Relaxed point defects in Y5Si3 (P63/mcm)

Each is one defect in a periodic cell, named by the atoms that it adds and removes. Nearby atoms may have rearranged, and its site needn't be the most stable one. Unless it was free, the lattice is the bulk crystal's, which may come from another functional.

Ni in place of one Si atom (NiSi17Y30, net moment 1.8 μB), relaxed in r2SCAN:
48
Lattice="8.4546 0 -6.3993 -4.2273 7.3219 -6.3993 4.2273 7.3219 6.3993" pbc="T T T"
Y 2.164 7.322 -8.154
Si -0.879 7.322 -8.07
Y 5.27 5.543 -7.996
Y 5.27 9.1 -7.996
Si 6.785 2.884 -7.948
Si 6.785 11.759 -7.948
Y 0.052 5 -6.382
Y 8.412 5.001 -6.408
Y 0.052 9.644 -6.382
Y 8.412 9.642 -6.408
Si 1.676 2.867 -4.866
Si 1.676 11.776 -4.866
Y 7.433 1.79 -4.847
Si 5.868 4.452 -4.831
Y 3.125 5.571 -4.814
Y -2.098 7.322 -4.767
Y 3.125 9.073 -4.814
Si 5.868 10.192 -4.831
Y 7.433 12.854 -4.847
Si 9.327 7.322 -4.72
Y 6.246 7.322 -4.649
Ni 0.772 7.322 -4.37
Y 4.205 2.531 -3.19
Y 0.047 4.742 -3.202
Y 8.465 4.804 -3.21
Y 8.465 9.84 -3.21
Y 0.047 9.902 -3.202
Y 4.205 12.113 -3.19
Si -0.802 7.322 -1.934
Y 2.165 7.322 -1.69
Si 7.553 7.322 -1.68
Y 10.621 7.322 -1.665
Si 6.802 2.876 -1.585
Y 5.261 5.524 -1.552
Y 5.261 9.12 -1.552
Si 6.802 11.767 -1.585
Y 1.035 1.784 -1.547
Si 2.576 4.412 -1.493
Si 2.576 10.231 -1.493
Y 1.035 12.86 -1.547
Y 8.455 4.941 0
Y 8.455 9.703 0
Si 1.668 2.905 1.52
Y 3.186 5.538 1.543
Y 3.186 9.106 1.543
Si 1.668 11.739 1.52
Y 6.295 7.322 1.661
Si 9.359 7.322 1.673
